Relaxed structures: Fm-3m TiN(100) on R-3m Bi2Te2Se(0001)

9 cells of TiN(100) on 5 of Bi2Te2Se(0001), with [001] along [1-210]; the film is strained by +1.7% and −2.1% in the plane and +0.3% along its normal. The learned potential PET-MAD placed the film on the substrate, for up to three pairs of terminations. DFT then relaxed up to 6 Å on each side of the interface, with the rest of the substrate held and the rest of the film rigid, and the same atoms of each slab alone.

The interface (30 Bi, 54 N, 15 Se, 30 Te and 54 Ti atoms), relaxed in r2SCAN+rVV10:
183
Lattice="4.3063 0 0 -2.1532 18.6469 0 0 0 56" pbc="T T F"
Te 0.008 0.005 7.262
Te 2.162 3.734 7.262
Te 0.008 7.463 7.262
Te 2.162 11.193 7.262
Te 0.008 14.922 7.262
Bi 2.159 1.248 9.017
Bi 0.006 4.977 9.017
Bi 2.16 8.707 9.017
Bi 0.006 12.436 9.017
Bi 2.159 16.166 9.017
Se 0.005 2.49 10.868
Se 2.158 6.219 10.868
Se 0.005 9.948 10.868
Se 2.158 13.678 10.868
Se 0.005 17.407 10.868
Bi 0 0 12.705
Bi 2.153 3.729 12.705
Bi 0 7.459 12.705
Bi 2.153 11.188 12.705
Bi 0 14.918 12.705
Te 2.153 1.243 14.463
Te 0 4.973 14.463
Te 2.153 8.702 14.463
Te 0 12.431 14.463
Te 2.153 16.161 14.463
Te 0 2.486 17.568
Te 2.153 6.216 17.568
Te 0 9.945 17.568
Te 2.153 13.674 17.568
Te 0 17.404 17.568
Bi 0 0 19.326
Bi 2.153 3.729 19.326
Bi 0 7.459 19.326
Bi 2.153 11.188 19.326
Bi 0 14.918 19.326
Se 2.153 1.243 21.173
Se 0 4.973 21.173
Se 2.153 8.702 21.173
Se 0 12.431 21.173
Se 2.153 16.161 21.173
Bi 0 2.486 23.02
Bi 2.153 6.216 23.02
Bi 0 9.945 23.02
Bi 2.153 13.674 23.02
Bi 0 17.404 23.02
Te 0 0 24.778
Te 2.153 3.729 24.778
Te 0 7.459 24.778
Te 2.153 11.188 24.778
Te 0 14.918 24.778
Te 2.153 1.243 27.883
Te 0 4.973 27.883
Te 2.153 8.702 27.883
Te 0 12.431 27.883
Te 2.153 16.161 27.883
Bi 0 2.486 29.641
Bi 2.153 6.216 29.641
Bi 0 9.945 29.641
Bi 2.153 13.674 29.641
Bi 0 17.404 29.641
Se 2.148 3.686 31.545
Se 0.001 7.479 31.486
Se -0.004 14.897 31.5
Se -0.005 0.045 31.561
Se 2.149 11.203 31.55
Bi 2.146 1.269 33.329
Bi -0.006 4.972 33.303
Bi 2.149 8.716 33.254
Bi -0.003 12.432 33.32
Bi 2.146 16.147 33.286
Te 0.001 9.918 35.046
Te -0.008 2.578 35.1
Te 2.144 6.199 35.072
Te 2.146 13.711 35.086
Te -0.006 17.297 35.09
N -0.038 1.683 38.143
N 2.117 3.765 38.086
N -0.036 5.846 38.083
N 2.116 7.935 38.1
N 2.115 12.043 38.102
N -0.036 14.131 38.083
N 2.117 16.213 38.084
N -0.038 18.298 38.139
Ti 2.116 1.7 38.235
Ti -0.037 3.76 38.181
Ti 2.117 5.852 38.151
Ti -0.038 7.926 38.214
N -0.039 9.992 38.161
Ti 2.115 9.989 38.234
Ti -0.037 12.054 38.219
Ti 2.116 14.127 38.157
Ti -0.037 16.221 38.169
Ti 2.116 18.278 38.234
N 2.115 1.704 40.214
N -0.036 3.778 40.193
Ti 2.118 3.789 40.235
Ti -0.037 5.84 40.227
N 2.116 5.844 40.19
N -0.037 7.913 40.201
Ti 2.116 7.903 40.246
N 2.116 9.99 40.215
N -0.037 12.066 40.204
Ti 2.116 12.076 40.247
Ti -0.036 14.144 40.227
N 2.117 14.136 40.191
N -0.037 16.202 40.189
Ti 2.116 16.191 40.234
N 2.117 18.275 40.212
Ti -0.039 1.711 40.26
Ti -0.037 9.988 40.265
Ti -0.036 18.267 40.259
Ti 2.117 1.702 42.313
Ti -0.038 3.772 42.306
N -0.037 5.845 42.35
Ti 2.116 5.846 42.305
Ti -0.037 7.918 42.307
Ti 2.115 9.989 42.313
Ti -0.037 12.061 42.309
N -0.038 14.133 42.35
Ti 2.115 14.132 42.305
Ti -0.037 16.206 42.305
Ti 2.115 18.276 42.312
N -0.036 1.702 42.365
N 2.115 3.774 42.353
N 2.116 7.917 42.358
N -0.038 9.989 42.368
N 2.116 12.061 42.358
N 2.116 16.204 42.353
N -0.039 18.277 42.364
N 2.116 1.7 44.428
N -0.037 3.772 44.428
N 2.116 5.844 44.428
N -0.037 7.916 44.428
N 2.116 9.988 44.428
N -0.037 12.06 44.428
N 2.116 14.132 44.428
N -0.037 16.204 44.428
N 2.116 18.276 44.428
Ti -0.039 1.701 44.459
Ti 2.114 3.773 44.459
Ti -0.039 5.845 44.459
Ti 2.114 7.917 44.459
Ti -0.039 9.989 44.459
Ti 2.114 12.061 44.459
Ti -0.039 14.133 44.459
Ti 2.114 16.204 44.459
Ti -0.039 18.276 44.459
Ti 2.115 1.699 46.54
Ti -0.038 3.771 46.54
Ti 2.115 5.843 46.54
Ti -0.038 7.915 46.54
Ti 2.115 9.986 46.54
Ti -0.038 12.058 46.54
Ti 2.115 14.13 46.54
Ti -0.038 16.202 46.54
Ti 2.116 18.274 46.54
N -0.036 1.699 46.561
N 2.117 3.771 46.561
N -0.036 5.843 46.561
N 2.117 7.915 46.561
N -0.036 9.986 46.561
N 2.117 12.058 46.561
N -0.036 14.13 46.561
N 2.117 16.202 46.561
N -0.036 18.274 46.561
Ti -0.035 1.699 48.544
Ti 2.118 3.771 48.544
Ti -0.035 5.842 48.544
Ti 2.118 7.914 48.544
Ti -0.035 9.986 48.544
Ti 2.118 12.058 48.544
Ti -0.035 14.13 48.544
Ti 2.118 16.202 48.544
Ti -0.035 18.274 48.544
N 2.119 1.7 48.73
N -0.035 3.772 48.73
N 2.119 5.844 48.73
N -0.035 7.916 48.73
N 2.119 9.988 48.73
N -0.035 12.06 48.73
N 2.119 14.132 48.73
N -0.035 16.204 48.73
N 2.119 18.276 48.73

The strained slab of Fm-3m TiN(100) alone (54 N and 54 Ti atoms), relaxed in r2SCAN+rVV10:
108
Lattice="4.3063 0 0 -2.1532 18.6469 0 0 0 24" pbc="T T F"
N -0.036 1.704 6.676
N 2.117 3.776 6.676
N -0.036 5.848 6.676
N 2.117 7.92 6.676
N -0.036 9.991 6.676
N 2.117 12.063 6.676
N -0.036 14.135 6.676
N 2.117 16.207 6.676
N -0.036 18.279 6.676
Ti 2.117 1.704 6.848
Ti -0.036 3.776 6.848
Ti 2.117 5.848 6.848
Ti -0.036 7.92 6.848
Ti 2.117 9.991 6.848
Ti -0.036 12.063 6.848
Ti 2.117 14.135 6.848
Ti -0.036 16.207 6.848
Ti 2.117 18.279 6.848
N 2.117 1.704 8.823
N -0.036 3.776 8.823
N 2.117 5.848 8.823
N -0.036 7.92 8.823
N 2.117 9.992 8.823
N -0.036 12.063 8.823
N 2.117 14.135 8.823
N -0.036 16.207 8.823
N 2.117 18.279 8.823
Ti -0.036 1.704 8.87
Ti 2.118 3.776 8.87
Ti -0.036 5.848 8.87
Ti 2.118 7.92 8.87
Ti -0.036 9.992 8.87
Ti 2.117 12.063 8.87
Ti -0.036 14.136 8.87
Ti 2.117 16.207 8.87
Ti -0.036 18.279 8.87
Ti 2.117 1.704 10.919
Ti -0.036 3.776 10.919
Ti 2.118 5.848 10.919
Ti -0.036 7.92 10.919
Ti 2.117 9.991 10.919
Ti -0.035 12.063 10.919
Ti 2.118 14.135 10.919
Ti -0.036 16.207 10.919
Ti 2.118 18.279 10.919
N -0.036 1.704 10.976
N 2.117 3.776 10.976
N -0.036 5.848 10.976
N 2.117 7.92 10.976
N -0.036 9.992 10.976
N 2.117 12.063 10.976
N -0.036 14.135 10.976
N 2.117 16.207 10.976
N -0.036 18.279 10.976
N 2.119 1.704 13.045
N -0.034 3.776 13.045
N 2.119 5.848 13.045
N -0.034 7.92 13.045
N 2.119 9.992 13.045
N -0.034 12.063 13.045
N 2.119 14.135 13.045
N -0.034 16.207 13.045
N 2.119 18.279 13.045
Ti -0.037 1.705 13.075
Ti 2.116 3.777 13.075
Ti -0.037 5.849 13.075
Ti 2.116 7.921 13.075
Ti -0.037 9.992 13.075
Ti 2.116 12.064 13.075
Ti -0.037 14.136 13.075
Ti 2.116 16.208 13.075
Ti -0.037 18.28 13.075
N -0.034 1.702 15.178
Ti 2.118 1.702 15.157
Ti -0.035 3.774 15.157
N 2.119 3.774 15.178
N -0.034 5.846 15.178
Ti 2.118 5.846 15.157
Ti -0.035 7.918 15.157
N 2.119 7.918 15.178
N -0.034 9.99 15.178
Ti 2.118 9.99 15.157
Ti -0.035 12.062 15.157
N 2.119 12.062 15.178
N -0.034 14.134 15.178
Ti 2.118 14.134 15.157
Ti -0.035 16.206 15.157
N 2.119 16.206 15.178
N -0.034 18.277 15.178
Ti 2.118 18.277 15.157
Ti -0.033 1.702 17.16
Ti 2.12 3.774 17.16
Ti -0.033 5.846 17.16
Ti 2.12 7.918 17.16
Ti -0.033 9.99 17.16
Ti 2.12 12.062 17.16
Ti -0.033 14.133 17.16
Ti 2.12 16.205 17.16
Ti -0.033 18.277 17.16
N 2.121 1.704 17.347
N -0.032 3.776 17.347
N 2.121 5.848 17.347
N -0.032 7.92 17.347
N 2.121 9.992 17.347
N -0.032 12.063 17.347
N 2.121 14.135 17.347
N -0.032 16.207 17.347
N 2.121 18.279 17.347
